Relaxed structures from a DFT study of the reaction N-H* + SiH4 → N-SiH3* + H2 (first ligand exchange) on β-Si3N4(0001) with 6.0 NH2 and 6.0 NH per nm²

They can include metastable forms and reference structures, such as a clean host or a free molecule. Learned potentials proposed many of the starting structures, and made any amorphous part.

A slab (H49N69Si46), relaxed in r2SCAN+rVV10 with the first 60 atoms held:
164
Lattice="13.1581 0 0 -6.5791 11.3953 0 0 0 25" pbc="T T F"
H 10.907 0.976 6
H 6.859 1.361 6
H 1.971 1.461 6
H 4.328 4.775 6
H 0.28 5.159 6
H 8.55 5.26 6
H -2.251 8.573 6
H 6.859 8.958 6
H 1.971 9.058 6
H 4.546 1.866 6.36
H -0.657 2.727 6.36
H 9.269 3.005 6.359
H -2.033 5.664 6.36
H 5.922 6.525 6.36
H 2.689 6.803 6.359
H 4.546 9.463 6.36
H -0.657 10.323 6.36
H -3.89 10.602 6.359
N 8.772 0 7.197
Si 10.487 0.212 7.197
Si 7.731 1.379 7.197
Si 1.52 2.207 7.197
N -0.203 2.392 7.197
N 4.609 2.426 7.197
N 8.752 2.779 7.197
N 2.193 3.798 7.197
Si 3.908 4.011 7.197
Si 1.152 5.177 7.197
Si 8.099 6.006 7.197
N -1.97 6.225 7.197
N 6.376 6.191 7.197
N 2.173 6.577 7.197
N -4.386 7.597 7.197
Si -2.672 7.809 7.197
Si 7.731 8.975 7.197
Si 1.52 9.804 7.197
N -0.203 9.989 7.197
N 4.609 10.023 7.197
N -4.406 10.375 7.197
N 4.386 0 8.649
N 10.985 1.02 8.649
N 1.97 1.372 8.649
N 6.783 1.406 8.649
Si 5.059 1.591 8.649
Si -1.152 2.42 8.649
Si 9.251 3.586 8.649
N -2.193 3.799 8.649
N 4.406 4.818 8.649
N 0.203 5.205 8.649
N 8.549 5.171 8.649
Si -1.52 5.389 8.649
Si 5.427 6.218 8.649
Si 2.672 7.384 8.649
N 4.386 7.597 8.649
N -2.173 8.617 8.649
N 1.97 8.969 8.649
N 6.782 9.003 8.649
Si 5.059 9.188 8.649
Si -1.152 10.017 8.649
Si -3.908 11.183 8.649
N 8.773 0 10.131
Si 10.494 0.2 10.103
Si 7.739 1.391 10.102
Si 1.505 2.208 10.101
N -0.22 2.392 10.095
N 4.618 2.414 10.093
N 8.76 2.793 10.095
N 2.193 3.799 10.131
Si 3.914 3.999 10.101
Si 1.159 5.189 10.102
Si 8.085 6.006 10.102
N -1.961 6.211 10.095
N 6.36 6.19 10.096
N 2.181 6.591 10.095
N -4.386 7.597 10.131
Si -2.665 7.796 10.101
Si 7.738 8.987 10.102
Si 1.506 9.805 10.101
N -0.218 9.988 10.093
N 4.618 10.009 10.096
N -4.4 10.389 10.093
N 4.385 0.001 11.64
N 10.99 1 11.559
N 1.951 1.377 11.556
N 6.796 1.421 11.555
Si 5.076 1.586 11.553
Si -1.164 2.407 11.557
Si 9.246 3.602 11.557
N -2.193 3.798 11.649
N 4.412 4.8 11.557
N 0.217 5.219 11.558
N 8.53 5.175 11.557
Si -1.503 5.385 11.556
Si 5.416 6.206 11.558
Si 2.667 7.4 11.557
N -2.167 8.598 11.555
N 1.951 8.973 11.558
N 6.796 9.017 11.558
Si 5.075 9.183 11.558
Si -1.166 10.007 11.551
Si -3.911 11.201 11.552
N 4.386 7.597 11.651
N -0.158 2.421 12.939
N 4.56 2.447 12.934
N 8.754 2.724 12.938
N -2.015 6.25 12.938
N 6.423 6.222 12.94
N 2.176 6.525 12.94
N -0.164 10.027 12.932
N 4.56 10.047 12.94
N -4.396 10.322 12.933
Si 10.475 0.226 13.023
Si 7.723 1.364 13.019
Si 1.537 2.209 13.02
Si 3.898 4.019 13.018
Si 1.146 5.162 13.021
Si 8.117 6.009 13.021
Si -2.678 7.823 13.019
Si 7.732 8.962 13.016
Si 1.528 9.809 13.016
N 8.77 -0.001 13.183
N 2.194 3.798 13.183
N -4.383 7.597 13.182
H 4.145 1.814 13.617
H 9.509 2.68 13.622
H -0.498 3.095 13.623
H -2.433 5.618 13.62
H 2.929 6.487 13.627
H 6.076 6.887 13.63
H 4.167 9.416 13.637
H -3.64 10.28 13.616
H -0.503 10.705 13.613
N 10.915 1.127 14.43
N 6.722 1.294 14.428
N 2.099 1.376 14.426
N 4.346 4.909 14.426
N 0.149 5.097 14.432
N 8.677 5.176 14.428
N -2.238 8.725 14.426
N 6.744 8.922 14.437
N 2.041 8.972 14.444
H 1.699 8.024 14.542
H 1.788 0.425 14.56
H 11.895 1.332 14.56
H 6.054 2.04 14.56
H 8.366 4.225 14.561
H 5.325 5.112 14.568
H -0.522 5.84 14.561
H -1.259 8.936 14.556
H 6.106 9.698 14.551
H 10.495 0.787 15.284
H 7.221 1.09 15.282
H 2.038 1.91 15.281
H 3.899 4.61 15.281
H 0.649 4.898 15.287
H 8.616 5.71 15.284
H -2.663 8.398 15.283
H 7.273 8.765 15.285
H 1.856 9.505 15.285
H 4.319 7.362 15.602
H 4.44 9.744 16.204
Si 4.302 8.352 16.694
H 3.029 8.243 17.455
H 5.421 8.08 17.635

A slab (H49N69Si46), relaxed in r2SCAN+rVV10 with the first 60 atoms held:
164
Lattice="13.1581 0 0 -6.5791 11.3953 0 0 0 25" pbc="T T F"
H 10.907 0.976 6
H 6.859 1.361 6
H 1.971 1.461 6
H 4.328 4.775 6
H 0.28 5.159 6
H 8.55 5.26 6
H -2.251 8.573 6
H 6.859 8.958 6
H 1.971 9.058 6
H 4.546 1.866 6.36
H -0.657 2.727 6.36
H 9.269 3.005 6.359
H -2.033 5.664 6.36
H 5.922 6.525 6.36
H 2.689 6.803 6.359
H 4.546 9.463 6.36
H -0.657 10.323 6.36
H -3.89 10.602 6.359
N 8.772 0 7.197
Si 10.487 0.212 7.197
Si 7.731 1.379 7.197
Si 1.52 2.207 7.197
N -0.203 2.392 7.197
N 4.609 2.426 7.197
N 8.752 2.779 7.197
N 2.193 3.798 7.197
Si 3.908 4.011 7.197
Si 1.152 5.177 7.197
Si 8.099 6.006 7.197
N -1.97 6.225 7.197
N 6.376 6.191 7.197
N 2.173 6.577 7.197
N -4.386 7.597 7.197
Si -2.672 7.809 7.197
Si 7.731 8.975 7.197
Si 1.52 9.804 7.197
N -0.203 9.989 7.197
N 4.609 10.023 7.197
N -4.406 10.375 7.197
N 4.386 0 8.649
N 10.985 1.02 8.649
N 1.97 1.372 8.649
N 6.783 1.406 8.649
Si 5.059 1.591 8.649
Si -1.152 2.42 8.649
Si 9.251 3.586 8.649
N -2.193 3.799 8.649
N 4.406 4.818 8.649
N 0.203 5.205 8.649
N 8.549 5.171 8.649
Si -1.52 5.389 8.649
Si 5.427 6.218 8.649
Si 2.672 7.384 8.649
N 4.386 7.597 8.649
N -2.173 8.617 8.649
N 1.97 8.969 8.649
N 6.782 9.003 8.649
Si 5.059 9.188 8.649
Si -1.152 10.017 8.649
Si -3.908 11.183 8.649
N 8.772 0 10.131
Si 10.494 0.2 10.103
Si 7.739 1.391 10.102
Si 1.505 2.209 10.102
N -0.22 2.392 10.095
N 4.618 2.414 10.093
N 8.76 2.792 10.095
N 2.193 3.799 10.13
Si 3.914 3.999 10.102
Si 1.159 5.189 10.102
Si 8.085 6.006 10.102
N -1.962 6.211 10.095
N 6.36 6.19 10.096
N 2.181 6.591 10.095
N -4.386 7.597 10.131
Si -2.665 7.796 10.101
Si 7.738 8.987 10.101
Si 1.506 9.805 10.102
N -0.218 9.988 10.093
N 4.618 10.009 10.096
N -4.4 10.389 10.093
N 4.385 0.001 11.64
N 10.99 1 11.558
N 1.95 1.377 11.556
N 6.795 1.421 11.556
Si 5.076 1.586 11.553
Si -1.164 2.408 11.557
Si 9.246 3.602 11.556
N -2.193 3.798 11.648
N 4.413 4.799 11.557
N 0.217 5.219 11.558
N 8.53 5.175 11.557
Si -1.503 5.385 11.556
Si 5.416 6.206 11.558
Si 2.668 7.4 11.557
N -2.167 8.598 11.555
N 1.951 8.973 11.558
N 6.796 9.017 11.558
Si 5.076 9.183 11.558
Si -1.166 10.007 11.551
Si -3.912 11.201 11.552
N 4.386 7.597 11.651
N -0.158 2.421 12.939
N 4.56 2.446 12.935
N 8.754 2.724 12.938
N -2.016 6.249 12.938
N 6.423 6.223 12.94
N 2.177 6.524 12.94
N -0.164 10.027 12.932
N 4.561 10.047 12.941
N -4.397 10.323 12.933
Si 10.475 0.226 13.023
Si 7.723 1.364 13.019
Si 1.536 2.209 13.02
Si 3.898 4.019 13.018
Si 1.146 5.162 13.021
Si 8.117 6.008 13.021
Si -2.678 7.823 13.019
Si 7.733 8.961 13.015
Si 1.529 9.809 13.015
N 8.77 -0.001 13.183
N 2.194 3.798 13.183
N -4.383 7.596 13.182
H 4.146 1.813 13.618
H 9.511 2.679 13.62
H -0.498 3.096 13.623
H -2.434 5.617 13.62
H 2.931 6.483 13.625
H 6.078 6.89 13.629
H 4.164 9.417 13.636
H -3.645 10.285 13.619
H -0.503 10.705 13.613
N 10.913 1.129 14.429
N 6.723 1.295 14.428
N 2.092 1.375 14.429
N 4.346 4.909 14.427
N 0.148 5.097 14.431
N 8.676 5.176 14.428
N -2.237 8.724 14.427
N 6.745 8.92 14.436
N 2.043 8.972 14.444
H 1.702 8.023 14.539
H 1.766 0.429 14.569
H 11.893 1.336 14.56
H 6.053 2.041 14.558
H 8.366 4.225 14.561
H 5.325 5.113 14.566
H -0.522 5.842 14.559
H -1.258 8.935 14.555
H 6.106 9.695 14.552
H 10.49 0.795 15.283
H 7.22 1.092 15.284
H 2.036 1.914 15.282
H 3.903 4.605 15.282
H 0.649 4.903 15.287
H 8.61 5.71 15.284
H -2.66 8.395 15.283
H 7.273 8.759 15.284
H 1.855 9.503 15.284
H 4.333 7.378 15.591
H 4.454 9.758 16.2
Si 4.299 8.366 16.685
H 3.014 8.26 17.425
H 5.403 8.087 17.644

A slab (H49N69Si46), relaxed in r2SCAN+rVV10 with the first 60 atoms held:
164
Lattice="13.1581 0 0 -6.5791 11.3953 0 0 0 25" pbc="T T F"
H 10.907 0.976 6
H 6.859 1.361 6
H 1.971 1.461 6
H 4.328 4.775 6
H 0.28 5.159 6
H 8.55 5.26 6
H -2.251 8.573 6
H 6.859 8.958 6
H 1.971 9.058 6
H 4.546 1.866 6.36
H -0.657 2.727 6.36
H 9.269 3.005 6.359
H -2.033 5.664 6.36
H 5.922 6.525 6.36
H 2.689 6.803 6.359
H 4.546 9.463 6.36
H -0.657 10.323 6.36
H -3.89 10.602 6.359
N 8.772 0 7.197
Si 10.487 0.212 7.197
Si 7.731 1.379 7.197
Si 1.52 2.207 7.197
N -0.203 2.392 7.197
N 4.609 2.426 7.197
N 8.752 2.779 7.197
N 2.193 3.798 7.197
Si 3.908 4.011 7.197
Si 1.152 5.177 7.197
Si 8.099 6.006 7.197
N -1.97 6.225 7.197
N 6.376 6.191 7.197
N 2.173 6.577 7.197
N -4.386 7.597 7.197
Si -2.672 7.809 7.197
Si 7.731 8.975 7.197
Si 1.52 9.804 7.197
N -0.203 9.989 7.197
N 4.609 10.023 7.197
N -4.406 10.375 7.197
N 4.386 0 8.649
N 10.985 1.02 8.649
N 1.97 1.372 8.649
N 6.783 1.406 8.649
Si 5.059 1.591 8.649
Si -1.152 2.42 8.649
Si 9.251 3.586 8.649
N -2.193 3.799 8.649
N 4.406 4.818 8.649
N 0.203 5.205 8.649
N 8.549 5.171 8.649
Si -1.52 5.389 8.649
Si 5.427 6.218 8.649
Si 2.672 7.384 8.649
N 4.386 7.597 8.649
N -2.173 8.617 8.649
N 1.97 8.969 8.649
N 6.782 9.003 8.649
Si 5.059 9.188 8.649
Si -1.152 10.017 8.649
Si -3.908 11.183 8.649
N 8.772 0 10.131
Si 10.493 0.201 10.102
Si 7.738 1.39 10.102
Si 1.506 2.208 10.102
N -0.219 2.391 10.095
N 4.618 2.413 10.095
N 8.76 2.792 10.094
N 2.193 3.798 10.131
Si 3.914 3.999 10.102
Si 1.159 5.189 10.102
Si 8.085 6.006 10.102
N -1.962 6.211 10.094
N 6.36 6.19 10.095
N 2.18 6.591 10.095
N -4.386 7.597 10.131
Si -2.665 7.797 10.101
Si 7.738 8.987 10.102
Si 1.506 9.805 10.102
N -0.219 9.988 10.095
N 4.618 10.01 10.094
N -4.398 10.389 10.095
N 10.99 1.003 11.556
N 1.953 1.376 11.556
N 6.795 1.419 11.556
Si 5.076 1.587 11.557
Si -1.163 2.408 11.556
Si 9.247 3.601 11.555
N -2.193 3.798 11.648
N 4.41 4.802 11.556
N 0.215 5.217 11.556
N 8.531 5.174 11.556
Si -1.504 5.385 11.556
Si 5.415 6.207 11.556
Si 2.666 7.401 11.557
N 4.385 7.598 11.65
N -2.169 8.599 11.556
N 1.952 8.974 11.555
N 6.795 9.016 11.555
Si 5.075 9.184 11.555
Si -1.163 10.004 11.558
Si -3.911 11.198 11.557
N 4.387 -0.001 11.651
N -0.157 2.419 12.938
N 4.563 2.454 12.938
N 8.754 2.724 12.937
N -2.018 6.25 12.937
N 6.42 6.217 12.938
N 2.171 6.525 12.938
N -0.156 10.011 12.941
N 4.566 10.052 12.937
N -4.405 10.321 12.938
Si 10.477 0.228 13.019
Si 7.724 1.363 13.019
Si 1.538 2.209 13.019
Si 3.897 4.026 13.019
Si 1.143 5.162 13.02
Si 8.115 6.006 13.019
Si -2.684 7.821 13.017
Si 7.723 8.959 13.018
Si 1.539 9.806 13.02
N 8.773 0 13.185
N 2.192 3.799 13.184
N 8.77 7.595 13.182
H 4.149 1.821 13.622
H 9.51 2.682 13.62
H -0.498 3.095 13.621
H -2.432 5.617 13.621
H 2.925 6.485 13.622
H 6.08 6.893 13.621
H 4.151 9.416 13.617
H -3.65 10.277 13.621
H -0.497 10.684 13.627
N 10.915 1.129 14.428
N 6.724 1.296 14.426
N 2.099 1.377 14.427
N 4.336 4.927 14.428
N 0.143 5.094 14.429
N 8.675 5.174 14.427
N -2.244 8.722 14.425
N 6.722 8.89 14.428
N 2.108 8.98 14.424
H 1.785 0.427 14.562
H 11.894 1.332 14.57
H 6.06 2.044 14.566
H 8.363 4.223 14.561
H 5.316 5.13 14.563
H -0.52 5.843 14.565
H 1.806 8.034 14.604
H -1.262 8.923 14.554
H 6.061 9.64 14.564
H 10.471 0.818 15.281
H 7.213 1.065 15.279
H 2.036 1.913 15.282
H 3.903 4.603 15.282
H 0.64 4.88 15.282
H 8.611 5.709 15.281
H -2.669 8.392 15.28
H 7.22 8.676 15.281
H 2.183 9.53 15.266
H -0.672 10.462 16.412
H 0.122 8.251 17.028
Si 0.133 9.69 17.385
H 1.532 10.187 17.371
H -0.419 9.863 18.75

A slab (H49N69Si46), relaxed in r2SCAN+rVV10 with the first 60 atoms held:
164
Lattice="13.1581 0 0 -6.5791 11.3953 0 0 0 25" pbc="T T F"
H 10.907 0.976 6
H 6.859 1.361 6
H 1.971 1.461 6
H 4.328 4.775 6
H 0.28 5.159 6
H 8.55 5.26 6
H -2.251 8.573 6
H 6.859 8.958 6
H 1.971 9.058 6
H 4.546 1.866 6.36
H -0.657 2.727 6.36
H 9.268 3.005 6.359
H -2.033 5.664 6.36
H 5.922 6.525 6.36
H 2.69 6.803 6.359
H 4.546 9.463 6.36
H -0.657 10.323 6.36
H -3.89 10.602 6.359
N 8.772 0 7.197
Si 10.487 0.212 7.197
Si 7.731 1.378 7.197
Si 1.52 2.207 7.197
N -0.203 2.392 7.197
N 4.609 2.426 7.197
N 8.752 2.779 7.197
N 2.193 3.798 7.197
Si 3.908 4.011 7.197
Si 1.152 5.177 7.197
Si 8.099 6.006 7.197
N -1.97 6.225 7.197
N 6.376 6.19 7.197
N 2.173 6.577 7.197
N -4.386 7.597 7.197
Si -2.672 7.809 7.197
Si 7.731 8.975 7.197
Si 1.52 9.804 7.197
N -0.203 9.989 7.197
N 4.609 10.023 7.197
N -4.406 10.375 7.197
N 4.386 0 8.649
N 10.985 1.02 8.649
N 1.97 1.372 8.649
N 6.782 1.406 8.649
Si 5.059 1.591 8.649
Si -1.152 2.42 8.649
Si 9.251 3.586 8.649
N -2.193 3.798 8.649
N 4.406 4.818 8.649
N 0.203 5.205 8.649
N 8.549 5.171 8.649
Si -1.52 5.39 8.649
Si 5.427 6.218 8.649
Si 2.672 7.384 8.649
N 4.386 7.597 8.649
N -2.173 8.617 8.649
N 1.97 8.969 8.649
N 6.782 9.003 8.649
Si 5.059 9.188 8.649
Si -1.152 10.017 8.649
Si -3.908 11.183 8.649
N 8.772 0 10.132
Si 10.493 0.2 10.103
Si 7.738 1.391 10.102
Si 1.505 2.209 10.102
N -0.22 2.391 10.095
N 4.618 2.414 10.094
N 8.76 2.792 10.095
N 2.193 3.799 10.13
Si 3.914 3.999 10.102
Si 1.159 5.189 10.102
Si 8.085 6.006 10.103
N -1.962 6.211 10.095
N 6.359 6.191 10.096
N 2.181 6.591 10.096
N -4.386 7.597 10.131
Si -2.665 7.797 10.102
Si 7.738 8.987 10.102
Si 1.506 9.805 10.102
N -0.218 9.988 10.093
N 4.617 10.009 10.096
N -4.4 10.389 10.094
N 4.386 0.002 11.641
N 10.99 1 11.558
N 1.951 1.377 11.555
N 6.795 1.421 11.556
Si 5.076 1.587 11.553
Si -1.164 2.407 11.557
Si 9.246 3.602 11.557
N -2.193 3.798 11.649
N 4.411 4.8 11.557
N 0.217 5.219 11.557
N 8.53 5.175 11.558
Si -1.503 5.385 11.556
Si 5.415 6.207 11.558
Si 2.666 7.399 11.558
N -2.167 8.599 11.555
N 1.951 8.973 11.558
N 6.795 9.017 11.558
Si 5.075 9.183 11.559
Si -1.166 10.007 11.552
Si -3.911 11.201 11.552
N 4.385 7.596 11.652
N -0.158 2.419 12.938
N 4.56 2.448 12.935
N 8.754 2.725 12.939
N 6.422 6.222 12.94
N -2.016 6.25 12.938
N 2.173 6.525 12.942
N -0.163 10.026 12.933
N 4.56 10.047 12.942
N -4.396 10.322 12.933
Si 10.475 0.226 13.023
Si 7.723 1.364 13.02
Si 1.537 2.208 13.019
Si 3.898 4.021 13.019
Si 1.144 5.16 13.021
Si 8.117 6.009 13.021
Si -2.679 7.823 13.019
Si 7.732 8.962 13.015
Si 1.53 9.81 13.016
N 8.77 0 13.183
N 2.193 3.798 13.183
N -4.383 7.597 13.181
H 4.146 1.815 13.618
H 9.509 2.681 13.622
H -0.499 3.095 13.621
H -2.433 5.618 13.62
H 2.926 6.485 13.628
H 6.078 6.89 13.629
H 4.166 9.417 13.638
H -3.641 10.279 13.616
H -0.502 10.706 13.614
N 10.914 1.129 14.429
N 6.722 1.294 14.428
N 2.098 1.375 14.426
N 4.342 4.914 14.427
N 0.141 5.088 14.426
N 8.677 5.178 14.429
N -2.239 8.726 14.426
N 6.744 8.92 14.435
N 2.045 8.973 14.445
H 1.706 8.024 14.541
H 1.787 0.424 14.559
H 11.895 1.334 14.559
H 6.054 2.04 14.56
H 8.365 4.226 14.563
H 5.321 5.119 14.568
H -0.527 5.833 14.561
H -1.26 8.937 14.556
H 6.105 9.693 14.553
H 10.494 0.792 15.284
H 7.221 1.09 15.282
H 2.035 1.909 15.282
H 3.899 4.609 15.282
H 0.627 4.865 15.283
H 8.613 5.712 15.284
H -2.664 8.4 15.283
H 7.271 8.754 15.283
H 1.854 9.505 15.285
H 4.35 7.402 15.645
H 4.468 9.789 16.21
Si 4.286 8.41 16.72
H 2.978 8.333 17.422
H 5.355 8.14 17.719

A slab (H47N69Si46), relaxed in r2SCAN+rVV10 with the first 60 atoms held:
162
Lattice="13.1581 0 0 -6.5791 11.3953 0 0 0 25" pbc="T T F"
H 10.907 0.976 6
H 6.859 1.361 6
H 1.971 1.461 6
H 4.328 4.775 6
H 0.28 5.159 6
H 8.55 5.26 6
H -2.251 8.573 6
H 6.859 8.958 6
H 1.971 9.058 6
H 4.546 1.866 6.36
H -0.657 2.727 6.36
H 9.269 3.005 6.359
H -2.033 5.664 6.36
H 5.922 6.525 6.36
H 2.689 6.803 6.359
H 4.546 9.463 6.36
H -0.657 10.323 6.36
H -3.89 10.602 6.359
N 8.772 0 7.197
Si 10.487 0.212 7.197
Si 7.731 1.379 7.197
Si 1.52 2.207 7.197
N -0.203 2.392 7.197
N 4.609 2.426 7.197
N 8.752 2.779 7.197
N 2.193 3.798 7.197
Si 3.908 4.011 7.197
Si 1.152 5.177 7.197
Si 8.099 6.006 7.197
N -1.97 6.225 7.197
N 6.376 6.191 7.197
N 2.173 6.577 7.197
N -4.386 7.597 7.197
Si -2.672 7.809 7.197
Si 7.731 8.975 7.197
Si 1.52 9.804 7.197
N -0.203 9.989 7.197
N 4.609 10.023 7.197
N -4.406 10.375 7.197
N 4.386 0 8.649
N 10.985 1.02 8.649
N 1.97 1.372 8.649
N 6.783 1.406 8.649
Si 5.059 1.591 8.649
Si -1.152 2.42 8.649
Si 9.251 3.586 8.649
N -2.193 3.799 8.649
N 4.406 4.818 8.649
N 0.203 5.205 8.649
N 8.549 5.171 8.649
Si -1.52 5.389 8.649
Si 5.427 6.218 8.649
Si 2.672 7.384 8.649
N 4.386 7.597 8.649
N -2.173 8.617 8.649
N 1.97 8.969 8.649
N 6.782 9.003 8.649
Si 5.059 9.188 8.649
Si -1.152 10.017 8.649
Si -3.908 11.183 8.649
Si 10.492 0.201 10.102
Si 7.738 1.39 10.103
Si 1.506 2.208 10.102
N -0.219 2.392 10.094
N 4.619 2.414 10.095
N 8.76 2.792 10.094
N 2.193 3.799 10.131
Si 3.915 3.998 10.102
Si 1.159 5.189 10.102
Si 8.086 6.006 10.102
N -1.962 6.212 10.094
N 6.361 6.191 10.094
N 2.182 6.591 10.095
N -4.386 7.597 10.131
Si -2.665 7.797 10.102
Si 7.739 8.987 10.102
Si 1.505 9.804 10.102
N -0.219 9.988 10.094
N 4.617 10.01 10.095
N -4.399 10.389 10.094
N 2.193 11.394 10.135
N 4.384 0.002 11.645
N 10.989 1.003 11.556
N 1.951 1.377 11.556
N 6.797 1.419 11.558
Si 5.077 1.586 11.557
Si -1.163 2.409 11.556
Si 9.246 3.601 11.557
N -2.193 3.799 11.648
N 4.411 4.802 11.556
N 0.216 5.222 11.557
N 8.531 5.174 11.556
Si -1.505 5.386 11.556
Si 5.418 6.206 11.556
Si 2.67 7.4 11.555
N -2.169 8.6 11.556
N 1.948 8.97 11.559
N 6.796 9.016 11.556
Si 5.077 9.185 11.554
Si -1.167 10.007 11.553
Si -3.913 11.199 11.555
N 4.388 7.598 11.651
N -0.155 2.426 12.934
N 4.564 2.452 12.938
N 8.754 2.723 12.937
N 6.423 6.22 12.937
N -2.019 6.252 12.937
N 2.189 6.515 12.941
N -0.16 10.027 12.931
N 4.563 10.055 12.934
N -4.405 10.323 12.937
Si 10.478 0.234 13.024
Si 7.721 1.364 13.028
Si 1.538 2.208 13.019
Si 3.9 4.022 13.018
Si 1.144 5.157 13.019
Si 8.118 6.007 13.02
Si -2.681 7.826 13.021
Si 7.724 8.961 13.02
Si 1.529 9.812 13.018
N 2.195 3.798 13.182
N -4.386 7.598 13.184
N 2.195 11.393 13.2
H 4.154 1.819 13.624
H 9.508 2.681 13.622
H -0.496 3.101 13.618
H -2.433 5.619 13.621
H 2.973 6.417 13.589
H 6.083 6.897 13.619
H 4.213 9.416 13.641
H -3.649 10.278 13.62
H -0.504 10.698 13.618
H 1.819 7.939 14.34
N 10.922 1.147 14.419
N 6.721 1.293 14.429
N 2.098 1.377 14.426
N 4.336 4.933 14.421
N 0.144 5.096 14.425
N 8.678 5.175 14.426
N -2.237 8.728 14.425
N 1.984 8.938 14.435
N 6.722 8.894 14.429
H 11.902 1.358 14.541
H 1.789 0.424 14.558
H 6.058 2.037 14.585
H 8.369 4.223 14.563
H 5.317 5.137 14.555
H -0.523 5.844 14.554
H -1.257 8.931 14.56
H 6.087 9.664 14.589
H 10.506 0.824 15.281
H 7.186 1.009 15.279
H 2.033 1.909 15.283
H 3.905 4.616 15.278
H 0.64 4.895 15.283
H 8.626 5.709 15.282
H -2.669 8.413 15.282
H 7.216 8.652 15.277
Si 2.347 9.526 15.995
H 3.748 10.027 16.121
H 1.474 10.657 16.421
H 2.181 8.422 16.976

A slab (H47N69Si46), relaxed in r2SCAN+rVV10 with the first 60 atoms held:
162
Lattice="13.1581 0 0 -6.5791 11.3953 0 0 0 25" pbc="T T F"
H 10.907 0.976 6
H 6.859 1.361 6
H 1.971 1.461 6
H 4.328 4.775 6
H 0.28 5.159 6
H 8.55 5.26 6
H -2.251 8.573 6
H 6.859 8.958 6
H 1.971 9.058 6
H 4.546 1.866 6.36
H -0.657 2.727 6.36
H 9.269 3.005 6.359
H -2.033 5.664 6.36
H 5.922 6.525 6.36
H 2.689 6.803 6.359
H 4.546 9.463 6.36
H -0.657 10.323 6.36
H -3.89 10.602 6.359
N 8.772 0 7.197
Si 10.487 0.212 7.197
Si 7.731 1.379 7.197
Si 1.52 2.207 7.197
N -0.203 2.392 7.197
N 4.609 2.426 7.197
N 8.752 2.779 7.197
N 2.193 3.798 7.197
Si 3.908 4.011 7.197
Si 1.152 5.177 7.197
Si 8.099 6.006 7.197
N -1.97 6.225 7.197
N 6.376 6.191 7.197
N 2.173 6.577 7.197
N -4.386 7.597 7.197
Si -2.672 7.809 7.197
Si 7.731 8.975 7.197
Si 1.52 9.804 7.197
N -0.203 9.989 7.197
N 4.609 10.023 7.197
N -4.406 10.375 7.197
N 4.386 0 8.649
N 10.985 1.02 8.649
N 1.97 1.372 8.649
N 6.783 1.406 8.649
Si 5.059 1.591 8.649
Si -1.152 2.42 8.649
Si 9.251 3.586 8.649
N -2.193 3.799 8.649
N 4.406 4.818 8.649
N 0.203 5.205 8.649
N 8.549 5.171 8.649
Si -1.52 5.389 8.649
Si 5.427 6.218 8.649
Si 2.672 7.384 8.649
N 4.386 7.597 8.649
N -2.173 8.617 8.649
N 1.97 8.969 8.649
N 6.782 9.003 8.649
Si 5.059 9.188 8.649
Si -1.152 10.017 8.649
Si -3.908 11.183 8.649
N 8.772 0 10.125
Si 10.492 0.201 10.098
Si 7.738 1.39 10.1
Si 1.508 2.208 10.1
N -0.217 2.393 10.092
N 4.616 2.412 10.095
N 8.76 2.792 10.094
N 2.192 3.799 10.127
Si 3.913 3.998 10.101
Si 1.158 5.189 10.101
Si 8.083 6.007 10.101
N -1.963 6.212 10.094
N 6.358 6.192 10.096
N 2.178 6.594 10.101
N -4.387 7.597 10.128
Si -2.666 7.797 10.101
Si 7.739 8.986 10.1
Si 1.508 9.805 10.105
N -0.218 9.985 10.099
N 4.613 10.009 10.093
N -4.397 10.388 10.094
N 10.992 1.008 11.546
N 6.79 9.009 11.55
Si 5.072 9.181 11.55
N 1.963 1.377 11.551
N 6.793 1.417 11.552
Si 5.074 1.585 11.557
Si -1.158 2.411 11.554
Si 9.247 3.604 11.555
N 4.404 4.804 11.554
N 0.212 5.215 11.551
N 8.531 5.176 11.554
Si -1.506 5.389 11.558
Si 5.411 6.206 11.557
Si 2.655 7.4 11.57
N -2.173 8.599 11.556
N 1.958 8.98 11.566
Si -1.158 9.997 11.564
Si -3.908 11.196 11.556
N -2.192 3.8 11.651
N 4.377 7.596 11.661
N -2.187 11.389 11.659
N -0.153 2.406 12.934
N 4.57 2.456 12.938
N 8.745 2.735 12.938
N 6.417 6.211 12.937
N -2.019 6.257 12.941
N 4.575 10.064 12.928
N -4.416 10.323 12.935
Si 10.479 0.239 13.006
Si 7.721 1.369 13.013
Si 1.543 2.208 13.014
Si 3.9 4.027 13.019
Si 1.133 5.152 13.018
Si 8.111 6.005 13.017
N 2.13 6.549 12.964
Si -2.693 7.827 13.018
Si 7.716 8.959 13.013
Si 1.544 9.813 13.029
N -0.153 9.981 12.957
N 8.777 0.013 13.147
N 2.196 3.801 13.171
N 8.761 7.595 13.175
H 4.155 1.825 13.623
H 9.499 2.696 13.622
H -0.481 3.096 13.612
H -2.439 5.623 13.619
H 2.883 6.506 13.649
H 6.067 6.872 13.629
H 4.258 9.422 13.647
H -3.66 10.27 13.618
H -0.497 10.653 13.642
N 10.911 1.126 14.421
N 6.727 1.277 14.422
N 2.112 1.383 14.422
N 4.336 4.929 14.422
N 0.106 5.003 14.401
N 8.674 5.18 14.428
N -2.293 8.75 14.423
N 6.721 8.899 14.43
N 2.096 9.128 14.537
H 1.805 0.431 14.561
H 11.883 1.348 14.579
H 6.057 2.016 14.578
H 8.357 4.232 14.57
H 5.314 5.118 14.585
H -0.558 5.748 14.552
H -1.315 8.931 14.594
H 6.122 9.695 14.6
H 2.558 9.886 15.026
H 10.427 0.892 15.275
H 7.207 1.02 15.273
H 2.058 1.919 15.276
H 3.855 4.671 15.272
H 0.614 4.807 15.253
H 8.621 5.721 15.279
H -2.746 8.423 15.266
H 7.228 8.649 15.268
H 0.109 7.623 15.489
Si 1.528 7.988 15.692
H 2.322 6.737 15.801
H 1.637 8.658 17.022
